Relaxed structures from a DFT study of Si on C's site at the intrinsic stacking fault on (111) in SiC (F-43m)

They can include metastable forms, forms that only their symmetry keeps from distorting, and reference structures, such as a clean host or a free molecule. Many lattices were held, and may come from another functional. Learned potentials proposed many of the starting structures, and made any amorphous part.

A periodic cell with the fault and a point defect at one site (131 C and 133 Si atoms), relaxed in r2SCAN:
264
Lattice="9.2362 -5.3325 0 0 10.6651 0 0 0 27.6685" pbc="T T T"
C 4.619 -2.667 1.875
C 7.697 -2.666 1.875
C 0.001 0 1.873
C 3.08 -0.001 1.874
C 6.158 0 1.875
C 1.54 2.665 1.874
C 4.619 2.666 1.875
C 7.698 2.666 1.874
C 0.001 5.332 1.875
C 3.08 5.332 1.875
C 6.159 5.332 1.874
C 1.541 7.998 1.875
Si 6.158 -3.555 2.5
Si 1.54 -0.889 2.499
Si 4.619 -0.889 2.498
Si 7.697 -0.889 2.5
Si 0.001 1.777 2.498
Si 3.079 1.777 2.499
Si 6.159 1.777 2.5
Si 1.54 4.442 2.498
Si 4.62 4.444 2.5
Si 7.699 4.444 2.498
Si 0.001 7.109 2.5
Si 3.08 7.109 2.5
C 6.157 -3.555 4.384
C 1.541 -0.89 4.382
C 4.618 -0.889 4.381
C 7.697 -0.888 4.384
C 0.001 1.777 4.382
C 3.08 1.777 4.382
C 6.159 1.778 4.384
C 1.54 4.442 4.381
C 4.62 4.444 4.384
C 7.699 4.444 4.38
C 0.001 7.108 4.384
C 3.08 7.108 4.384
Si 7.697 -4.444 5.006
Si 3.08 -1.779 5.006
Si 6.155 -1.776 5.007
Si 1.54 0.888 5.006
Si 4.62 0.889 5.006
Si 7.698 0.888 5.011
Si 0 3.555 5.006
Si 3.08 3.555 5.006
Si 6.162 3.557 5.006
Si 1.54 6.217 5.007
Si 4.619 6.221 5.011
Si 0.001 8.887 5.006
C 7.696 -4.442 6.889
C 6.152 -1.774 6.888
C 9.235 -1.777 6.889
C 1.54 0.888 6.889
C 4.62 0.89 6.889
C 7.698 0.889 6.898
C 3.082 3.555 6.889
C 6.165 3.559 6.888
C 1.54 6.213 6.888
C 4.619 6.221 6.898
C 0.002 8.885 6.889
C 3.079 8.885 6.889
Si 4.617 -2.665 7.521
Si 7.689 -2.662 7.507
Si 3.081 -0.001 7.511
Si 6.156 0.001 7.521
Si 1.54 2.668 7.511
Si 4.627 2.671 7.507
Si 7.7 2.667 7.521
Si 0.001 5.329 7.521
Si 3.08 5.329 7.521
Si 6.161 5.334 7.521
Si 9.235 5.331 7.51
Si 1.54 7.989 7.507
C 4.614 -2.665 9.409
C 7.68 -2.656 9.382
C 3.081 -0.001 9.393
C 6.154 0.003 9.409
C 1.54 2.668 9.393
C 4.637 2.676 9.382
C 7.702 2.668 9.409
C 0 5.327 9.409
C 3.081 5.327 9.409
C 6.162 5.336 9.409
C 1.54 7.978 9.382
C -0.001 10.664 9.393
Si 6.154 -3.551 10.033
Si 9.214 -3.542 9.989
Si 4.615 -0.887 10.037
Si 7.692 -0.888 10.033
Si 3.103 1.791 9.989
Si 6.162 1.782 10.033
Si 1.54 4.439 10.037
Si 4.625 4.444 10.033
Si 7.702 4.446 10.037
Si 0.003 7.104 10.033
Si 3.077 7.104 10.033
Si 1.54 9.749 9.989
C 6.153 -3.55 11.921
C 9.199 -3.533 11.851
C 4.613 -0.885 11.931
C 7.69 -0.888 11.921
C 3.118 1.799 11.852
C 6.163 1.783 11.921
C 1.54 4.436 11.931
C 4.627 4.445 11.921
C 7.704 4.447 11.931
C 0.003 7.103 11.921
C 3.077 7.103 11.921
C 1.54 9.732 11.852
Si 1.54 0.889 12.289
Si 7.693 -4.435 12.553
Si 6.153 -1.774 12.562
Si 9.227 -1.778 12.553
Si 4.624 0.897 12.553
Si 7.698 0.888 12.555
Si 3.09 3.555 12.553
Si 6.164 3.558 12.562
Si 1.54 6.215 12.562
Si 4.619 6.221 12.555
Si 0.005 8.879 12.553
Si 3.075 8.879 12.553
Si 1.54 0.889 14.448
C 7.697 0.889 14.447
C 4.619 6.221 14.447
C 6.149 -1.772 14.459
C 9.195 -1.718 14.455
C 4.691 0.895 14.455
C 9.207 3.488 14.455
C 3.122 3.614 14.455
C 6.169 3.561 14.459
C 1.54 6.209 14.459
C 7.625 6.228 14.455
C 3.11 8.821 14.455
Si 4.613 -0.885 15.095
Si 7.67 -0.857 15.089
Si 9.224 1.738 15.089
Si 6.199 1.786 15.089
Si 1.54 4.436 15.095
Si 7.704 4.447 15.095
Si 4.647 4.475 15.089
Si 3.093 7.07 15.089
Si 6.117 7.118 15.089
Si 9.029 -3.435 15.18
Si 3.287 1.897 15.18
Si 1.54 9.537 15.18
C 9.197 -3.532 17.048
C 4.612 -0.885 16.993
C 7.69 -0.882 16.988
C 3.119 1.8 17.047
C 6.169 1.781 16.988
C 9.235 1.767 16.988
C 1.54 4.435 16.993
C 7.705 4.448 16.993
C 4.627 4.451 16.988
C 3.082 7.099 16.988
C 6.148 7.113 16.988
C 1.54 9.73 17.047
Si 6.154 -1.775 17.616
Si 9.227 -1.761 17.641
Si 1.54 0.889 17.6
Si 4.638 0.889 17.64
Si 7.698 0.888 17.622
Si 9.228 3.538 17.64
Si 3.09 3.571 17.64
Si 6.163 3.557 17.616
Si 1.54 6.216 17.616
Si 4.619 6.221 17.622
Si 7.679 6.222 17.641
Si 3.089 8.87 17.64
C 6.16 -1.778 19.503
C 1.54 0.889 19.495
C 4.628 0.885 19.518
C 7.698 0.888 19.508
C 9.23 3.549 19.517
C 0 3.564 19.518
C 3.081 3.564 19.518
C 6.158 3.554 19.503
C 1.54 6.222 19.503
C 4.619 6.221 19.508
C 7.689 6.218 19.518
C 3.087 8.881 19.518
Si 4.624 -2.668 20.139
Si 7.697 -2.666 20.136
Si 3.081 -0.001 20.131
Si 6.163 -0.004 20.139
Si 1.541 2.667 20.131
Si 4.62 2.667 20.135
Si 7.693 2.664 20.138
Si 0.002 5.338 20.139
Si 3.079 5.337 20.139
Si 6.154 5.329 20.139
Si 1.54 7.997 20.135
Si 0 10.664 20.13
C 4.622 -2.668 22.021
C 7.698 -2.666 22.019
C 0.002 0 22.016
C 3.08 0 22.016
C 6.161 -0.002 22.021
C 1.541 2.666 22.016
C 4.62 2.666 22.019
C 7.696 2.665 22.021
C 0.001 5.335 22.021
C 3.08 5.335 22.021
C 6.156 5.33 22.021
C 1.541 7.998 22.019
Si 6.159 -3.556 22.645
Si 1.541 -0.889 22.642
Si 4.62 -0.889 22.643
Si 7.699 -0.889 22.645
Si 0.002 1.777 22.642
Si 3.08 1.777 22.642
Si 6.158 1.776 22.645
Si 1.54 4.444 22.643
Si 4.618 4.443 22.645
Si 7.698 4.443 22.643
Si 0.001 7.111 22.645
Si 3.081 7.11 22.645
C 6.159 -3.556 24.528
C 1.541 -0.889 24.526
C 4.619 -0.889 24.527
C 7.699 -0.889 24.528
C 0.001 1.777 24.526
C 3.08 1.777 24.526
C 6.158 1.777 24.528
C 1.54 4.443 24.527
C 4.619 4.443 24.528
C 7.698 4.443 24.527
C 0.001 7.11 24.528
C 3.08 7.11 24.528
Si 7.699 -4.444 25.151
Si 3.08 -1.778 25.152
Si 6.159 -1.778 25.152
Si 1.541 0.888 25.151
Si 4.619 0.888 25.152
Si 7.698 0.888 25.153
Si 0.001 3.554 25.152
Si 3.08 3.554 25.152
Si 6.159 3.555 25.152
Si 1.541 6.221 25.152
Si 4.619 6.221 25.152
Si 0.002 8.888 25.151
C 7.698 -4.444 27.035
C 3.08 -1.778 27.035
C 6.158 -1.778 27.035
C 1.541 0.888 27.034
C 4.619 0.888 27.035
C 7.698 0.888 27.036
C 0.001 3.554 27.035
C 3.08 3.554 27.035
C 6.159 3.555 27.035
C 1.541 6.221 27.035
C 4.619 6.221 27.036
C 0.001 8.887 27.035
Si 4.619 -2.667 27.66
Si 7.698 -2.667 27.66
Si 0.001 0 27.659
Si 3.08 -0.001 27.659
Si 6.158 0 27.66
Si 1.54 2.665 27.659
Si 4.619 2.666 27.66
Si 7.698 2.666 27.66
Si 0.001 5.332 27.66
Si 3.08 5.332 27.66
Si 6.159 5.332 27.66
Si 1.54 7.998 27.66

A periodic cell with the fault and a point defect at one site (131 C and 133 Si atoms), relaxed in r2SCAN:
264
Lattice="9.2362 -5.3325 0 0 10.6651 0 0 0 27.6685" pbc="T T T"
Si 4.619 -2.667 -0.002
Si 7.698 -2.668 -0.002
Si 3.08 0 -0.001
Si 1.541 2.665 -0.001
Si 4.618 2.665 -0.001
Si 7.698 2.665 -0.002
Si 0.001 5.332 -0.003
Si 6.158 5.332 -0.003
Si 1.54 7.998 -0.002
C 4.619 -2.668 1.881
C 7.698 -2.668 1.881
C 0.001 -0.001 1.881
C 3.08 -0.001 1.882
C 6.158 -0.001 1.88
C 1.541 2.665 1.882
C 4.618 2.665 1.882
C 7.698 2.665 1.881
C 0.001 5.332 1.881
C 3.08 5.331 1.881
C 6.158 5.332 1.881
C 1.54 7.998 1.881
Si 6.158 -3.556 2.506
Si 1.54 -0.89 2.506
Si 4.619 -0.89 2.506
Si 7.698 -0.89 2.505
Si 0.001 1.776 2.506
Si 3.08 1.776 2.508
Si 6.158 1.776 2.506
Si 1.54 4.443 2.506
Si 4.619 4.443 2.505
Si 7.698 4.443 2.505
Si 0.001 7.109 2.506
Si 3.08 7.109 2.505
C 6.158 -3.556 4.39
C 1.54 -0.89 4.389
C 4.619 -0.89 4.389
C 7.697 -0.89 4.389
C 0.001 1.776 4.389
C 3.079 1.776 4.391
C 6.158 1.776 4.389
C 1.54 4.442 4.389
C 4.619 4.442 4.389
C 7.698 4.443 4.389
C 0.001 7.109 4.39
C 3.079 7.109 4.389
Si 7.698 -4.445 5.014
Si 6.158 -1.779 5.013
Si 1.54 0.887 5.014
Si 4.619 0.887 5.014
Si 7.697 0.888 5.013
Si 0 3.554 5.014
Si 3.079 3.554 5.014
Si 6.158 3.554 5.014
Si 1.54 6.22 5.014
Si 4.619 6.22 5.013
Si 0.001 8.887 5.013
Si 3.079 8.886 5.014
C 7.698 -4.444 6.897
C 6.157 -1.778 6.897
C 1.539 0.888 6.898
C 4.619 0.888 6.898
C 7.696 0.888 6.897
C 0 3.555 6.897
C 3.079 3.554 6.898
C 6.159 3.554 6.897
C 1.54 6.219 6.897
C 4.619 6.219 6.897
C 0.001 8.887 6.897
C 3.079 8.886 6.897
Si 7.696 -2.666 7.521
Si 3.079 -0.002 7.521
Si 6.158 -0.001 7.523
Si 9.235 0 7.521
Si 1.539 2.666 7.521
Si 4.619 2.665 7.521
Si 7.699 2.666 7.521
Si 3.079 5.332 7.523
Si 6.16 5.332 7.521
Si 1.54 7.996 7.521
Si 4.618 7.996 7.521
Si 0 10.664 7.523
C 7.694 -2.665 9.403
C 0 -0.001 9.407
C 3.079 -0.002 9.404
C 6.158 -0.001 9.407
C 9.233 0.001 9.404
C 1.538 2.667 9.404
C 4.62 2.667 9.404
C 7.7 2.668 9.403
C 3.079 5.332 9.407
C 6.161 5.334 9.403
C 1.54 7.994 9.404
C 4.618 7.994 9.403
Si 6.158 -3.556 10.033
Si 9.231 -3.552 10.025
Si 4.618 -0.896 10.025
Si 7.696 -0.889 10.034
Si 3.079 1.777 10.025
Si 6.163 1.78 10.025
Si 1.534 4.446 10.025
Si 4.624 4.446 10.025
Si 7.698 4.443 10.034
Si 0 7.109 10.033
Si 3.079 7.109 10.034
Si 1.54 9.769 10.025
C 6.158 -3.555 11.918
C 9.225 -3.551 11.904
C 4.62 -0.901 11.904
C 7.697 -0.889 11.921
C 3.079 1.777 11.911
C 6.169 1.782 11.904
C 7.696 4.443 11.921
C 1.53 4.451 11.904
C 4.628 4.451 11.904
C 0 7.11 11.918
C 3.079 7.11 11.921
C 1.538 9.764 11.904
Si 1.516 0.875 12.509
Si 4.642 0.875 12.509
Si 3.079 3.581 12.509
Si 3.079 -1.777 12.551
Si 6.16 -1.781 12.551
Si 7.701 0.887 12.551
Si 0.001 3.554 12.551
Si 6.157 3.554 12.551
Si 9.234 3.552 12.551
Si 1.539 6.225 12.551
Si 4.619 6.224 12.551
Si 7.693 6.22 12.551
C 6.164 -1.781 14.443
C 1.502 0.867 14.378
C 4.655 0.867 14.378
C 7.703 0.885 14.443
C 3.079 3.597 14.378
C 9.23 3.552 14.443
C 1.54 6.228 14.443
C 4.618 6.228 14.443
C 7.691 6.218 14.443
C 3.079 -1.772 14.451
C 0.006 3.551 14.45
C 6.152 3.552 14.451
Si 3.079 1.777 14.815
Si 6.157 -3.555 15.079
Si 9.231 -3.564 15.075
Si 4.628 -0.89 15.075
Si 7.701 -0.892 15.08
Si 6.163 1.769 15.075
Si 7.693 4.441 15.08
Si 1.544 4.452 15.075
Si 4.614 4.452 15.075
Si 0 7.11 15.079
Si 3.079 7.115 15.08
Si 1.53 9.775 15.075
C 6.158 -3.556 16.974
C 9.165 -3.563 16.975
C 4.661 -0.948 16.975
C 7.707 -0.895 16.976
Si 3.08 1.777 16.978
C 6.23 1.77 16.975
C 7.688 4.438 16.976
C 1.51 4.51 16.975
C 4.648 4.51 16.975
C 0.001 7.11 16.974
C 3.079 7.121 16.976
C 1.497 9.717 16.975
Si 3.079 -1.772 17.605
Si 6.187 -1.806 17.607
Si 7.737 0.877 17.607
Si 9.207 3.526 17.607
Si 0.006 3.552 17.605
Si 6.152 3.552 17.605
Si 7.658 6.21 17.607
Si 1.53 6.26 17.607
Si 4.628 6.261 17.607
Si 1.332 0.768 17.702
Si 4.827 0.768 17.702
Si 3.079 3.795 17.702
C 3.079 -1.773 19.494
C 6.169 -1.782 19.5
C 7.707 0.881 19.501
C 0.005 3.552 19.494
C 6.153 3.552 19.494
C 9.226 3.55 19.5
C 1.542 6.233 19.501
C 4.617 6.233 19.501
C 7.688 6.213 19.501
C 1.499 0.865 19.567
C 4.659 0.865 19.567
C 3.079 3.601 19.566
Si 4.622 -2.659 20.128
Si 7.702 -2.674 20.128
Si 3.079 -0.005 20.137
Si 1.536 2.668 20.137
Si 4.623 2.668 20.137
Si 7.692 2.659 20.128
Si 0.009 5.331 20.128
Si 6.149 5.331 20.128
Si 1.536 8.006 20.128
Si 6.186 -0.017 20.168
Si 9.209 5.316 20.168
Si 3.079 5.365 20.168
C 4.619 -2.662 22.016
C 7.701 -2.67 22.016
C 3.079 -0.001 22.023
C 6.174 -0.01 22.042
C 1.539 2.666 22.023
C 4.619 2.666 22.023
C 7.693 2.663 22.016
C 0.005 5.33 22.016
C 6.154 5.33 22.016
C 9.221 5.323 22.042
C 3.079 5.35 22.042
C 1.539 8.003 22.016
Si 6.158 -3.556 22.641
Si 4.622 -0.889 22.65
Si 0 1.774 22.65
Si 3.079 1.777 22.646
Si 6.159 1.774 22.65
Si 1.542 4.446 22.65
Si 4.617 4.446 22.65
Si 0.001 7.11 22.641
Si 1.537 9.776 22.65
Si 7.708 -0.896 22.655
Si 7.687 4.437 22.654
Si 3.079 7.122 22.654
C 6.158 -3.556 24.527
C 1.54 -0.889 24.534
C 4.619 -0.89 24.534
C 7.703 -0.893 24.536
C 0.001 1.776 24.533
C 3.079 1.777 24.531
C 6.158 1.776 24.533
C 1.54 4.443 24.534
C 4.619 4.443 24.534
C 7.692 4.44 24.536
C 0.001 7.109 24.527
C 3.08 7.116 24.536
Si 3.079 -1.775 25.161
Si 6.16 -1.779 25.156
Si 1.54 0.888 25.157
Si 4.619 0.888 25.157
Si 7.699 0.887 25.156
Si 0.003 3.553 25.161
Si 3.08 3.554 25.157
Si 6.156 3.553 25.161
Si 1.54 6.222 25.156
Si 4.619 6.222 25.156
Si 7.696 6.22 25.156
Si -0.001 8.886 25.156
C 7.697 -4.445 27.04
C 3.08 -1.777 27.044
C 6.159 -1.779 27.04
C 1.54 0.888 27.041
C 4.619 0.888 27.041
C 7.698 0.888 27.04
C 0.002 3.553 27.044
C 3.08 3.554 27.041
C 6.157 3.553 27.044
C 1.54 6.221 27.04
C 4.619 6.221 27.04
C 0 8.886 27.04
Si 0 -0.001 27.665
Si 6.159 -0.001 27.665
Si 3.08 5.332 27.665

A periodic cell with the fault and a point defect at one site (131 C and 133 Si atoms), relaxed in r2SCAN:
264
Lattice="9.2362 -5.3325 0 0 10.6651 0 0 0 27.6685" pbc="T T T"
C 7.696 -2.666 1.87
C 0.002 0.001 1.867
C 3.079 -0.001 1.869
C 6.156 0.001 1.867
C 9.235 0 1.87
C 1.539 2.666 1.869
C 4.619 2.666 1.869
C 7.698 2.667 1.87
C 3.079 5.33 1.867
C 6.159 5.333 1.87
C 1.54 7.997 1.87
C 4.618 7.997 1.87
Si 6.158 -3.555 2.497
Si 1.54 -0.89 2.493
Si 4.618 -0.89 2.493
Si 7.694 -0.887 2.493
Si 0 1.778 2.493
Si 3.079 1.777 2.493
Si 6.158 1.778 2.493
Si 1.539 4.444 2.493
Si 4.619 4.444 2.493
Si 7.7 4.445 2.493
Si 0 7.11 2.497
Si 3.079 7.106 2.493
C 6.158 -3.555 4.383
C 9.235 -3.554 4.377
C 4.618 -0.891 4.377
C 7.691 -0.885 4.375
C 3.079 1.777 4.377
C 6.159 1.779 4.377
C 1.537 4.444 4.377
C 4.62 4.444 4.377
C 7.703 4.447 4.375
C 0 7.11 4.383
C 3.079 7.102 4.375
C 1.54 9.774 4.377
Si 7.699 -4.443 5.007
Si 6.155 -1.777 5.007
Si 9.228 -1.773 4.994
Si 1.538 0.887 4.999
Si 4.62 0.888 4.999
Si 7.695 0.89 5.007
Si 3.079 3.557 4.999
Si 6.166 3.56 4.994
Si 1.539 6.219 5.007
Si 4.619 6.219 5.007
Si 0.002 8.888 5.007
Si 3.079 8.877 4.994
C 7.7 -4.441 6.895
C 6.154 -1.777 6.895
C 9.219 -1.767 6.869
C 1.538 0.888 6.882
C 4.62 0.888 6.882
C 7.694 0.892 6.895
C 3.079 3.557 6.882
C 6.175 3.565 6.869
C 1.538 6.217 6.895
C 4.62 6.217 6.895
C 0.004 8.888 6.895
C 3.079 8.867 6.869
Si 7.693 -2.663 7.519
Si 0.002 0.001 7.522
Si 3.079 -0.028 7.479
Si 6.156 0.001 7.522
Si 9.231 0.001 7.52
Si 1.515 2.68 7.479
Si 4.643 2.68 7.479
Si 7.701 2.67 7.519
Si 3.079 5.33 7.522
Si 6.163 5.334 7.519
Si 1.541 7.994 7.519
Si 4.617 7.994 7.519
C 3.079 -0.047 9.344
C 1.498 2.69 9.344
C 4.659 2.69 9.344
C 7.693 -2.663 9.409
C 0 0 9.414
C 6.157 0 9.414
C 9.232 0.001 9.409
C 7.7 2.669 9.409
C 3.079 5.332 9.414
C 6.162 5.334 9.409
C 1.541 7.994 9.409
C 4.617 7.994 9.409
Si 3.079 1.778 9.77
Si 6.158 -3.555 10.037
Si 9.229 -3.556 10.037
Si 4.622 -0.895 10.037
Si 7.698 -0.889 10.045
Si 6.165 1.777 10.037
Si 7.696 4.443 10.044
Si 1.536 4.45 10.037
Si 4.621 4.45 10.037
Si 0 7.11 10.037
Si 3.079 7.111 10.044
Si 1.535 9.77 10.037
C 6.158 -3.555 11.925
C 9.163 -3.555 11.933
C 4.655 -0.952 11.933
C 7.703 -0.892 11.936
Si 3.079 1.777 11.916
C 6.231 1.777 11.933
C 7.691 4.44 11.936
C 1.503 4.507 11.933
C 4.655 4.507 11.933
C 0 7.11 11.925
C 3.079 7.117 11.936
C 1.502 9.713 11.933
Si 3.079 -1.777 12.576
Si 6.182 -1.809 12.566
Si 7.736 0.883 12.566
Si 9.212 3.524 12.566
Si 0.001 3.555 12.576
Si 6.157 3.555 12.576
Si 7.658 6.216 12.566
Si 1.525 6.258 12.566
Si 4.633 6.258 12.566
Si 1.332 0.769 12.651
Si 4.826 0.769 12.652
Si 3.079 3.795 12.651
C 3.079 -1.771 14.471
C 6.164 -1.784 14.464
C 1.5 0.866 14.521
C 4.658 0.866 14.521
C 7.706 0.886 14.464
C 9.229 3.549 14.464
C 0.006 3.552 14.471
C 3.079 3.6 14.521
C 6.152 3.552 14.471
C 1.537 6.23 14.464
C 4.62 6.231 14.464
C 7.688 6.219 14.464
Si 6.157 -3.555 15.102
Si 9.218 -3.555 15.122
Si 4.627 -0.905 15.122
Si 7.7 -0.89 15.099
Si 3.079 1.777 15.077
Si 6.176 1.778 15.122
Si 7.694 4.442 15.098
Si 1.53 4.46 15.122
Si 4.628 4.46 15.122
Si 0 7.11 15.102
Si 3.079 7.114 15.099
Si 1.53 9.76 15.122
C 6.158 -3.555 16.993
C 9.228 -3.55 17.005
C 4.618 -0.898 17.005
C 7.695 -0.887 16.992
C 3.079 1.777 16.979
C 6.166 1.782 17.005
C 1.531 4.448 17.005
C 4.626 4.448 17.005
C 7.699 4.445 16.992
C 0 7.11 16.993
C 3.079 7.107 16.992
C 1.54 9.767 17.005
Si 6.159 -1.78 17.623
Si 9.231 -1.774 17.627
Si 1.539 0.889 17.613
Si 4.619 0.889 17.613
Si 7.7 0.889 17.623
Si 3.079 3.555 17.613
Si 6.163 3.558 17.626
Si 9.235 3.553 17.623
Si 1.538 6.224 17.623
Si 4.62 6.224 17.623
Si 7.694 6.221 17.623
Si 3.079 8.881 17.627
C 6.159 -1.778 19.505
C 9.235 -1.776 19.508
C 1.54 0.889 19.498
C 4.618 0.889 19.498
C 7.699 0.888 19.505
C 3.079 3.554 19.498
C 6.159 3.556 19.508
C 9.235 3.554 19.505
C 1.54 6.223 19.505
C 4.618 6.223 19.505
C 7.696 6.221 19.505
C 3.079 8.886 19.508
Si 4.619 -2.666 20.132
Si 7.697 -2.667 20.132
Si 0.001 0 20.127
Si 3.079 0 20.127
Si 6.157 0 20.128
Si 1.54 2.666 20.127
Si 4.618 2.666 20.127
Si 7.697 2.666 20.132
Si 0.001 5.333 20.132
Si 3.079 5.332 20.128
Si 6.157 5.333 20.132
Si 1.539 7.999 20.132
C 4.619 -2.666 22.015
C 7.697 -2.667 22.015
C 0.001 0 22.012
C 3.079 0 22.011
C 6.157 0 22.012
C 1.54 2.666 22.011
C 4.618 2.666 22.011
C 7.697 2.666 22.015
C 0.001 5.333 22.015
C 3.079 5.332 22.012
C 6.158 5.333 22.015
C 1.539 7.999 22.015
Si 6.158 -3.555 22.639
Si 1.54 -0.889 22.637
Si 4.618 -0.889 22.637
Si 7.697 -0.889 22.638
Si 0.001 1.778 22.637
Si 3.079 1.777 22.636
Si 6.157 1.778 22.637
Si 1.54 4.443 22.637
Si 4.618 4.443 22.637
Si 7.698 4.444 22.638
Si 0 7.11 22.64
Si 3.079 7.11 22.638
C 6.158 -3.555 24.522
C 1.54 -0.889 24.521
C 4.618 -0.889 24.521
C 7.697 -0.889 24.522
C 0.001 1.777 24.521
C 3.079 1.777 24.519
C 6.157 1.777 24.521
C 1.54 4.443 24.521
C 4.618 4.443 24.521
C 7.698 4.444 24.521
C 0 7.11 24.522
C 3.079 7.109 24.522
Si 7.698 -4.444 25.146
Si 3.079 -1.778 25.146
Si 6.157 -1.778 25.146
Si 1.54 0.889 25.145
Si 4.618 0.889 25.145
Si 7.697 0.889 25.146
Si 0 3.555 25.146
Si 3.079 3.554 25.145
Si 6.158 3.555 25.146
Si 1.54 6.221 25.146
Si 4.619 6.221 25.146
Si 0.001 8.888 25.146
C 7.698 -4.444 27.03
C 3.079 -1.778 27.03
C 6.157 -1.778 27.03
C 1.54 0.889 27.028
C 4.618 0.889 27.029
C 7.697 0.889 27.03
C 0 3.555 27.03
C 3.079 3.554 27.029
C 6.158 3.555 27.03
C 1.54 6.22 27.03
C 4.619 6.22 27.03
C 0.001 8.887 27.03
Si 4.619 -2.667 27.655
Si 7.697 -2.666 27.655
Si 0.001 0 27.653
Si 3.079 0 27.654
Si 6.157 0 27.653
Si 1.54 2.666 27.654
Si 4.619 2.666 27.654
Si 7.698 2.666 27.655
Si 0 5.333 27.655
Si 3.079 5.331 27.653
Si 6.158 5.333 27.655
Si 1.54 7.998 27.655
